Relaxed surfaces of CrFeO3 (Pna21)

Miller indices refer to the conventional cell with roughly a = 5.1 Å, b = 8.7 Å, c = 9.4 Å. A slab's termination, or an adsorbate's site, needn't be the most stable one. Unless it was free, the lattice is the bulk crystal's, which may come from another functional.

A (001) slab (16 Cr, 16 Fe and 48 O atoms, net moment 0.1 μB), relaxed in r2SCAN+U with the first 40 atoms held:
80
Lattice="5.1053 0 0 0 8.7033 0 0 0 32.0911" pbc="T T F"
Fe 4.14 5.653 11.832
Fe 1.588 7.402 11.832
O 2.611 0.159 12.432
O 0.058 4.193 12.432
O 2.396 5.815 12.39
O 4.949 7.24 12.39
O 4.97 1.435 12.514
O 2.418 2.916 12.514
Cr 1.599 1.437 13.572
Cr 4.151 2.915 13.572
Cr 1.647 4.478 13.613
Cr 4.199 8.577 13.613
O 0.769 0.016 14.564
O 3.326 1.414 14.613
O 0.773 2.938 14.613
O 3.322 4.336 14.564
O 0.821 5.784 14.828
O 3.374 7.271 14.828
Fe 4.169 5.678 15.567
Fe 1.616 7.377 15.567
Fe 3.518 1.301 16.524
Fe 0.965 3.05 16.524
O 0.157 1.463 17.082
O 2.709 2.888 17.082
O 5.047 4.51 17.124
O 2.494 8.544 17.124
O 2.687 5.787 17.206
O 0.135 7.268 17.206
Cr 0.906 0.126 18.305
Cr 3.459 4.226 18.305
Cr 0.954 5.788 18.264
Cr 3.506 7.267 18.264
O 1.784 4.367 19.256
O 4.332 5.766 19.305
O 1.78 7.289 19.305
O 4.336 8.687 19.256
O 1.732 1.432 19.52
O 4.284 2.92 19.52
Fe 3.489 1.326 20.259
Fe 0.936 3.025 20.259
O 0.287 1.42 7.616
O 2.847 2.964 7.592
O 0.015 4.532 7.792
O 2.572 8.571 7.805
O 2.637 5.796 7.939
Fe 1.063 3.053 8.022
O 0.069 7.313 7.971
Fe 3.615 1.359 8.107
Cr 0.959 0.047 8.822
Cr 3.51 4.341 8.815
Cr 3.503 7.243 8.813
Cr 0.954 5.83 8.85
O 4.3 0.121 9.785
O 1.746 4.241 9.769
O 1.8 1.5 10.03
O 4.342 2.844 10.017
O 4.318 5.783 9.962
O 1.789 7.301 9.961
Fe 0.937 3.014 10.932
Fe 3.494 1.345 10.96
Fe 4.141 5.669 21.232
Fe 1.593 7.382 21.206
O 2.618 0.121 21.81
O 4.956 1.446 21.842
O 2.403 2.914 21.839
O 0.056 4.214 21.812
O 2.421 5.846 21.892
O 4.984 7.22 21.859
Cr 1.631 1.485 22.958
Cr 4.178 2.862 22.99
Cr 1.643 4.349 23.033
Cr 4.203 8.688 23.014
O 3.318 1.435 23.902
O 0.737 2.912 23.914
O 3.299 4.205 23.95
O 0.769 0.082 23.954
O 1.02 5.677 24.425
O 3.529 7.398 24.37
Fe 4.272 5.667 24.535
Fe 1.726 7.362 24.504

A (120) slab (32 Cr, 32 Fe and 96 O atoms), relaxed in r2SCAN+U:
160
Lattice="9.3842 0 0 0 13.4165 0 0 0 29.7245" pbc="T T F"
O 1.789 0.68 7.303
O 3.133 7.411 7.61
O 1.553 3.997 7.927
Fe 2.225 12.507 8.11
Fe 2.492 5.796 8.165
O 3.26 10.81 8.187
Fe 1.949 2.184 8.311
O 0.739 6.333 8.435
Fe 2.725 8.994 8.441
O 0.839 9.148 8.883
O 3.737 13.289 8.917
Cr 0.027 4.627 9.063
O 3.63 2.722 9.286
O 8.196 3.178 9.323
O 0.777 12.066 9.292
Cr 9.269 7.578 9.545
Cr 4.645 11.64 9.464
O 5.88 10.274 9.743
O 8.155 5.995 9.844
Cr 4.619 1.173 9.936
O 3.455 5.671 9.89
O 1.154 1.466 9.965
Cr 0.001 10.44 10.031
O 3.396 8.559 10.222
O 5.742 13.077 10.324
Cr 4.511 4.075 10.373
Cr 0.056 13.365 10.488
O 1.138 4.309 10.588
O 8.261 8.932 10.66
Cr 4.462 7.099 10.849
O 5.687 2.574 10.946
O 3.408 11.448 10.908
Fe 7.65 2.702 10.97
O 0.907 7.299 11.088
O 8.319 11.803 11.115
Fe 1.913 2.655 11.226
O 5.58 5.482 11.372
Fe 6.546 9.801 11.377
O 3.525 1.176 11.509
Fe 7.514 5.719 11.539
Fe 2.891 9.757 11.521
O 8.215 0.98 11.623
Fe 1.84 5.746 11.552
O 0.987 10.107 11.659
O 5.537 8.269 11.933
Fe 2.915 12.871 11.948
Fe 6.673 12.865 11.935
O 3.571 3.797 12.001
O 8.103 4.064 12.199
O 0.993 13.038 12.156
Cr 9.329 8.447 12.306
O 3.522 6.7 12.478
O 5.903 11.211 12.579
Cr 4.726 2.204 12.714
O 0.947 2.448 12.805
O 8.098 6.984 12.785
Cr 9.324 11.416 12.791
Cr 4.615 5.135 13.115
O 8.234 9.837 13.133
O 5.905 0.719 13.165
Cr 9.302 0.912 13.303
O 1.154 5.296 13.278
O 3.492 9.629 13.305
Cr 4.62 8.033 13.627
O 5.62 3.612 13.658
Cr 9.319 3.811 13.718
O 3.473 12.461 13.656
O 1.198 8.182 13.804
O 8.277 12.734 13.905
Cr 4.702 11.003 14.119
O 3.466 1.931 14.199
O 5.642 6.426 14.243
O 8.256 2.209 14.438
O 0.976 11.16 14.387
Fe 1.909 6.539 14.508
Fe 7.553 6.551 14.51
O 3.466 5.07 14.739
O 5.663 9.328 14.736
Fe 1.941 9.61 14.83
Fe 7.573 9.611 14.844
Fe 2.88 0.285 14.883
Fe 6.633 0.286 14.897
O 0.971 0.568 14.991
O 8.159 4.826 14.988
Fe 2.861 3.346 15.217
Fe 6.601 3.357 15.218
O 3.564 7.687 15.289
O 5.668 12.153 15.34
O 0.95 3.47 15.484
O 8.158 7.965 15.528
Cr 0.01 12.31 15.608
O 3.585 10.579 15.822
O 5.89 1.715 15.923
Cr 4.627 6.086 16.009
Cr 9.312 1.863 16.1
O 0.929 6.284 16.069
O 8.165 10.852 16.071
O 8.184 0.267 16.422
O 5.846 4.601 16.449
Cr 4.611 8.984 16.424
O 3.542 0.06 16.595
Cr 9.308 4.761 16.612
O 1.214 9.177 16.561
O 3.406 2.913 16.942
O 5.639 7.448 16.922
Cr 4.632 11.897 16.935
Cr 0.034 7.692 17.013
O 1.211 12.102 17.148
O 8.215 3.197 17.249
Cr 4.637 1.449 17.42
O 3.412 5.832 17.527
O 5.686 10.275 17.571
O 8.263 6.1 17.726
O 0.846 1.627 17.794
Fe 1.982 10.448 17.792
Fe 7.607 10.441 17.78
O 3.523 8.916 18.104
O 5.679 13.206 18.067
Fe 7.584 0.139 18.206
Fe 6.533 4.15 18.175
Fe 2.822 4.177 18.188
O 8.218 8.72 18.218
Fe 1.854 0.096 18.35
O 0.888 4.414 18.355
Fe 6.606 7.241 18.5
O 5.6 2.597 18.638
O 3.627 11.51 18.612
Fe 2.958 7.194 18.757
O 0.995 7.322 18.781
O 8.101 11.865 18.819
Cr 9.155 2.797 18.878
O 3.57 0.964 19.067
O 5.832 5.587 19.139
Cr 4.749 9.947 19.239
Cr 9.204 5.821 19.354
O 1.05 10.236 19.402
O 8.089 1.337 19.505
Cr 4.694 12.872 19.696
O 8.148 4.225 19.838
O 5.848 8.43 19.761
Cr 9.312 8.723 19.79
O 3.463 3.902 19.883
O 1.189 13.039 19.983
Cr 4.578 2.318 20.181
Cr 9.338 11.673 20.263
O 3.505 6.718 20.403
O 8.324 7.174 20.441
O 5.471 11.247 20.434
Cr 4.72 5.269 20.663
O 5.532 0.748 20.844
O 8.43 10.023 20.81
Fe 7.417 0.902 21.286
O 5.432 3.563 21.291
Fe 6.642 7.712 21.415
O 7.954 12.502 21.54
Fe 7.185 4.1 21.562
Fe 6.919 10.806 21.617
O 6.246 5.899 21.799
O 7.826 2.485 22.117
O 6.482 9.216 22.423

A (013) slab (32 Cr, 32 Fe and 96 O atoms, net moment 4 μB), relaxed in r2SCAN+U with the first 66 atoms held:
160
Lattice="5.1053 0 0 0 27.745 0 0 0 26.0217" pbc="T T F"
O 0.058 10.957 10.939
Fe 4.14 12.535 10.869
O 2.494 24.83 10.939
Fe 3.518 26.407 10.869
Cr 1.599 7.978 11.08
Cr 0.954 21.851 11.08
O 3.374 4.854 11.291
O 4.284 18.726 11.291
Fe 4.169 3.104 11.448
O 2.396 12.498 11.448
Fe 3.489 16.977 11.448
O 0.157 26.371 11.448
Fe 0.965 0.308 11.46
O 0.769 6.306 11.533
Fe 1.588 14.18 11.46
O 1.784 20.178 11.533
Cr 4.151 9.369 11.58
Cr 3.506 23.242 11.58
O 4.949 13.84 11.93
O 2.709 27.712 11.93
Fe 1.616 4.703 12.023
Fe 0.936 18.576 12.023
O 3.326 7.605 12.052
Cr 1.647 10.826 12.147
O 4.332 21.477 12.052
Cr 0.906 24.699 12.147
O 5.047 1.479 12.519
O 2.611 15.352 12.519
O 0.773 9.039 12.567
O 1.78 22.911 12.567
O 2.687 2.653 13.027
O 3.322 10.371 12.994
O 4.97 16.525 13.027
O 4.336 24.243 12.994
Cr 3.459 0.812 13.534
O 0.135 4.046 13.528
Cr 4.199 14.684 13.534
O 2.418 17.919 13.528
O 0.821 11.644 13.732
O 1.732 25.517 13.732
Fe 3.518 6.852 13.812
Fe 4.14 20.725 13.812
O 2.494 5.275 13.883
O 0.058 19.148 13.883
Cr 0.954 2.296 14.024
Cr 1.599 16.169 14.024
O 3.374 13.044 14.235
O 4.284 26.917 14.235
O 0.157 6.816 14.392
Fe 0.965 8.498 14.404
Fe 4.169 11.295 14.392
O 2.396 20.689 14.392
Fe 1.588 22.371 14.404
Fe 3.489 25.167 14.392
O 1.784 0.623 14.477
Cr 3.506 3.687 14.524
O 0.769 14.496 14.477
Cr 4.151 17.56 14.524
O 2.709 8.157 14.874
O 4.949 22.03 14.874
O 4.332 1.923 14.996
Fe 1.616 12.894 14.966
O 3.326 15.795 14.996
Fe 0.936 26.766 14.966
Cr 0.906 5.144 15.091
Cr 1.647 19.016 15.091
O 2.599 13.788 7.213
O 5.059 27.66 7.213
O 2.495 1.431 7.671
O 0.058 15.303 7.671
Cr 3.257 12.114 7.842
Cr 4.401 25.987 7.842
O 0.021 2.725 7.947
O 1.657 9.146 7.876
O 2.532 16.598 7.947
O 0.895 23.018 7.876
O 2.364 4.239 8.23
O 4.154 10.444 8.179
Cr 0.952 13.719 8.172
O 0.189 18.111 8.23
O 3.504 24.317 8.179
Cr 1.6 27.592 8.172
Cr 4.196 1.15 8.5
O 1.58 11.897 8.51
Cr 3.462 15.022 8.5
O 0.972 25.769 8.51
Fe 1.555 5.883 8.631
Fe 0.997 19.756 8.631
Fe 4.115 4.036 8.782
Fe 3.184 8.905 8.771
Fe 3.543 17.909 8.782
Fe 4.473 22.777 8.771
O 4.809 5.76 8.895
O 2.849 19.632 8.895
Cr 1.63 2.61 8.995
Fe 0.735 10.242 9.015
O 4.273 13.189 9.05
Cr 0.922 16.482 8.995
Fe 1.817 24.115 9.015
O 3.385 27.061 9.05
O 0.826 0.821 9.612
O 2.615 7.189 9.57
O 1.727 14.694 9.612
O 5.043 21.061 9.57
O 3.393 2.337 9.902
O 4.265 16.21 9.902
O 4.993 8.385 10.061
O 2.665 22.258 10.061
O 2.47 9.711 10.54
O 0.083 23.584 10.54
Cr 4.203 6.53 10.578
Cr 3.455 20.402 10.578
O 0.762 3.53 10.655
O 1.791 17.403 10.655
O 1.798 3.373 15.519
O 5.01 9.625 15.456
O 0.755 17.246 15.519
O 2.648 23.497 15.456
O 4.326 4.732 15.899
O 2.646 10.862 15.943
O 3.332 18.604 15.899
O 5.012 24.735 15.943
O 0.072 12.238 16.364
O 2.48 26.111 16.364
Cr 3.405 9.091 16.547
Cr 4.252 22.963 16.547
O 1.626 6.071 16.626
O 0.926 19.944 16.626
O 2.402 13.491 16.782
O 0.151 27.364 16.782
Fe 4.305 1.278 16.86
Fe 3.353 15.151 16.86
Cr 0.866 10.545 17.006
Cr 1.687 24.418 17.006
Fe 3.334 5.524 17.279
Fe 4.324 19.396 17.279
O 4.07 7.329 17.417
O 3.588 21.201 17.417
O 2.548 1.143 17.455
Fe 1.776 2.879 17.504
O 1.726 8.893 17.472
Cr 3.397 11.884 17.539
O 0.005 15.016 17.455
Fe 0.777 16.751 17.504
O 0.827 22.765 17.472
Cr 4.26 25.757 17.539
Fe 0.766 7.369 17.583
Fe 1.786 21.242 17.583
O 0.075 2.462 17.87
O 4.254 10.201 17.857
Cr 0.723 13.239 17.874
O 2.478 16.335 17.87
O 3.404 24.074 17.857
Cr 1.829 27.112 17.874
O 2.685 4.227 18.323
O 4.973 18.1 18.323
O 1.697 11.642 18.366
O 0.856 25.514 18.366
O 4.268 12.836 18.735
O 3.39 26.709 18.735

A (012) slab (24 Cr, 24 Fe and 72 O atoms, net moment 3.4 μB), relaxed in r2SCAN+U with the first 49 atoms held:
120
Lattice="5.1053 0 0 0 19.775 0 0 0 27.8165" pbc="T T F"
Fe 1.588 5.147 11.466
Cr 3.459 11.393 11.527
Cr 1.647 1.727 11.646
O 0.773 19.672 11.796
O 4.949 4.74 11.88
Fe 3.489 7.914 11.871
O 4.284 9.667 11.976
O 0.135 14.593 12.003
Cr 0.954 12.788 12.232
O 3.322 1.151 12.416
O 1.784 11.067 12.431
O 2.494 15.755 12.537
O 2.611 6.147 12.687
Fe 0.936 9.409 12.677
Fe 3.518 17.325 12.701
Cr 3.506 14.089 12.934
O 4.332 12.274 13.138
O 0.821 2.301 13.335
O 0.157 17.203 13.269
O 4.97 7.232 13.365
Fe 0.965 18.865 13.531
Cr 4.199 5.336 13.592
Cr 0.906 15.445 13.711
Fe 4.169 1.857 13.936
O 1.78 13.615 13.861
O 2.709 18.458 13.945
O 3.374 3.61 14.041
O 2.418 8.535 14.068
Cr 1.599 6.731 14.297
O 0.769 5.009 14.496
O 4.336 14.869 14.481
O 0.058 9.698 14.602
Fe 1.616 3.352 14.742
O 5.047 0.09 14.753
Fe 4.14 11.268 14.766
Cr 4.151 8.032 14.999
O 3.326 6.217 15.203
O 2.396 11.146 15.334
O 2.687 1.175 15.43
O 1.732 16.019 15.4
Fe 1.588 12.808 15.597
Cr 3.459 19.054 15.657
Cr 1.647 9.388 15.776
O 0.773 7.558 15.926
O 4.949 12.4 16.01
Fe 3.489 15.575 16.001
O 0.135 2.478 16.133
O 4.284 17.328 16.106
Cr 0.954 0.674 16.362
O 1.609 0.703 7.156
O 2.586 5.352 7.238
Cr 3.23 3.592 7.62
O 4.096 1.885 7.668
O 0.047 6.799 7.901
Fe 3.11 0.254 8
O 1.54 3.299 8.227
Cr 0.934 5.149 8.166
Fe 0.683 1.577 8.444
O 2.525 8.031 8.352
O 2.695 18.254 8.582
Cr 3.453 6.391 8.676
O 0.201 9.511 8.863
O 4.254 4.494 8.97
O 5.031 19.372 9.249
Fe 3.548 9.222 9.335
O 0.84 14.448 9.275
Cr 0.915 7.779 9.374
Fe 0.989 11.098 9.512
Cr 4.196 17.502 9.518
O 1.712 5.917 9.726
O 2.84 10.885 9.748
O 3.467 15.735 9.812
O 2.482 0.841 9.927
Fe 4.421 14.105 10.139
Cr 1.626 18.8 10.145
O 4.258 7.378 10.234
O 0.788 17.107 10.335
O 0.044 2.016 10.45
Fe 1.725 15.486 10.493
O 5.033 12.241 10.633
Fe 4.148 3.581 10.681
Cr 4.175 0.362 10.888
O 3.361 18.315 11.067
O 2.385 3.476 11.179
O 1.779 8.428 11.174
O 2.689 13.304 11.3
O 3.326 8.84 16.524
O 1.78 18.74 16.563
O 2.447 3.656 16.661
O 2.63 13.76 16.819
Fe 0.917 17.079 16.826
Fe 3.371 5.313 16.938
Cr 3.477 1.992 17.099
O 4.314 0.179 17.267
O 0.922 10.055 17.439
O 0.036 5.078 17.502
O 4.981 14.905 17.485
Cr 0.751 3.328 17.71
Fe 0.809 6.81 17.81
Cr 4.23 13.061 17.802
O 1.769 1.585 18
Fe 4.32 9.428 17.997
O 2.49 6.286 18.146
O 2.434 16.206 18.122
O 3.58 11.18 18.405
O 4.379 2.719 18.526
Cr 1.655 14.422 18.475
Fe 1.779 11.214 18.564
O 0.802 12.722 18.689
O 0.095 17.38 18.724
O 4.975 7.977 18.829
Fe 4.176 18.976 18.998
Cr 4.212 15.662 19.203
O 3.364 13.944 19.27
Fe 1.475 0.555 19.617
O 2.44 18.731 19.604
Cr 1.767 16.912 19.774
O 0.8 15.28 19.996
O 4.929 0.273 20.234
O 3.317 16.406 20.552
